Relaxed structures: P-3m1 Nd2O2Se(0001) on R-3m SrUO4(01-12)

2 cells of Nd2O2Se(0001) on 1 of SrUO4(01-12), with [11-20] along [2-1-10]; the film is strained by −2.1% and −4.8% in the plane and +3.2% along its normal. The learned potential PET-MAD placed the film on the substrate, for up to three pairs of terminations. DFT then relaxed up to 6 Å on each side of the interface, with the rest of the substrate held and the rest of the film rigid, and the same atoms of each slab alone.

The interface (12 Nd, 36 O, 6 Se, 6 Sr and 6 U atoms), relaxed in r2SCAN+rVV10:
66
Lattice="3.9047 0 0 0 6.5825 0 0 0 53.76" pbc="T T F"
O 2.104 3.246 7.058
O 0.012 5.77 7.159
Sr 1.984 0.703 7.84
U 0.004 4.01 7.98
O 0.07 2.138 8.606
O 1.929 4.958 8.843
O 3.883 4.31 10.226
O 1.962 0.491 10.403
Sr 0 1.925 11.106
U 1.951 5.233 11.092
O 1.946 3.386 11.773
O 0 6.086 11.986
O 1.952 5.555 13.38
O 0 1.671 13.596
Sr 1.952 3.108 14.272
U 0 6.399 14.272
O 0 4.545 14.948
O 1.952 0.662 15.163
O 0 0.13 16.557
O 1.952 2.829 16.773
U 1.952 0.975 17.449
Sr 0 4.266 17.449
O 1.952 5.703 18.125
O 0 1.82 18.34
O 1.953 1.294 19.75
O 0.002 3.987 19.957
U 0.002 2.138 20.636
Sr 1.954 5.433 20.632
O 0.001 0.289 21.308
O 1.955 2.995 21.535
O 0.002 2.442 22.931
O 1.957 5.165 23.134
Sr 0.004 0.029 23.833
U 1.956 3.32 23.815
O 1.956 1.461 24.516
O 0.006 4.178 24.644
O 0.005 0.13 26.346
O 1.958 3.442 26.288
Nd 1.957 1.217 26.974
Nd 0.006 4.497 26.981
Se 0.006 2.304 29.047
Se 1.958 5.6 29.056
Nd 0.006 0.107 31.12
Nd 1.958 3.4 31.122
O 1.958 1.182 31.772
O 0.006 4.473 31.772
O 0.004 0.122 33.547
O 1.956 3.414 33.547
Nd 1.958 1.199 34.2
Nd 0.005 4.49 34.2
Se 0.005 2.297 36.283
Se 1.958 5.588 36.283
Nd 0.006 0.106 38.368
Nd 1.958 3.397 38.368
O 1.958 1.182 39.02
O 0.006 4.473 39.02
O 0.004 0.122 40.796
O 1.956 3.414 40.796
Nd 1.958 1.199 41.449
Nd 0.005 4.49 41.449
Se 0.007 2.282 43.599
Se 1.959 5.573 43.599
Nd 0.006 0.087 45.746
Nd 1.958 3.379 45.746
O 1.96 1.166 46.394
O 0.008 4.457 46.394

The slab of R-3m SrUO4(01-12) alone (24 O, 6 Sr and 6 U atoms), relaxed in r2SCAN+rVV10:
36
Lattice="3.9047 0 0 0 6.5825 0 0 0 30.72" pbc="T T F"
O 2.104 3.246 6.501
O 0.012 5.77 6.601
Sr 1.984 0.703 7.282
U 0.004 4.01 7.423
O 0.07 2.138 8.049
O 1.929 4.958 8.286
O 3.883 4.31 9.669
O 1.962 0.491 9.845
Sr 0 1.925 10.548
U 1.951 5.233 10.535
O 1.946 3.386 11.216
O 0 6.086 11.429
O 1.952 5.555 12.822
O 0 1.671 13.038
Sr 1.952 3.108 13.714
U 0 6.399 13.714
O 0 4.545 14.39
O 1.952 0.662 14.606
O 0 0.13 16
O 1.952 2.829 16.215
U 1.952 0.975 16.891
Sr 0 4.266 16.891
O 1.952 5.703 17.567
O 0 1.82 17.783
O 1.954 1.284 19.188
O 3.897 3.994 19.384
U 3.896 2.145 20.069
Sr 1.954 5.452 20.075
O 0.007 0.307 20.793
O 1.934 3.023 20.943
O 3.876 2.467 22.333
O 2.046 5.223 22.569
U 1.938 3.346 23.2
Sr 0.055 0.066 23.341
O 1.962 1.579 23.999
O 0.258 4.123 24.164

The strained slab of P-3m1 Nd2O2Se(0001) alone (12 Nd, 12 O and 6 Se atoms), relaxed in r2SCAN+rVV10:
30
Lattice="3.9047 0 0 0 6.5825 0 0 0 33.6" pbc="T T F"
O 0.01 0.128 6.877
O 1.962 3.42 6.877
Nd 1.962 1.208 7.518
Nd 0.01 4.499 7.518
Se 0.009 2.298 9.59
Se 1.962 5.589 9.59
Nd 0.009 0.097 11.663
Nd 1.962 3.388 11.663
O 1.962 1.171 12.314
O 0.009 4.462 12.314
O 0.007 0.111 14.09
O 1.959 3.402 14.09
Nd 1.961 1.188 14.742
Nd 0.009 4.479 14.742
Se 0.009 2.286 16.826
Se 1.961 5.577 16.826
Nd 0.009 0.094 18.91
Nd 1.962 3.386 18.91
O 1.962 1.171 19.563
O 0.009 4.462 19.563
O 0.007 0.111 21.338
O 1.959 3.402 21.338
Nd 1.961 1.188 21.991
Nd 0.009 4.479 21.991
Se 0.011 2.271 24.142
Se 1.963 5.562 24.142
Nd 0.009 0.076 26.288
Nd 1.962 3.368 26.288
O 1.964 1.154 26.936
O 0.011 4.446 26.936
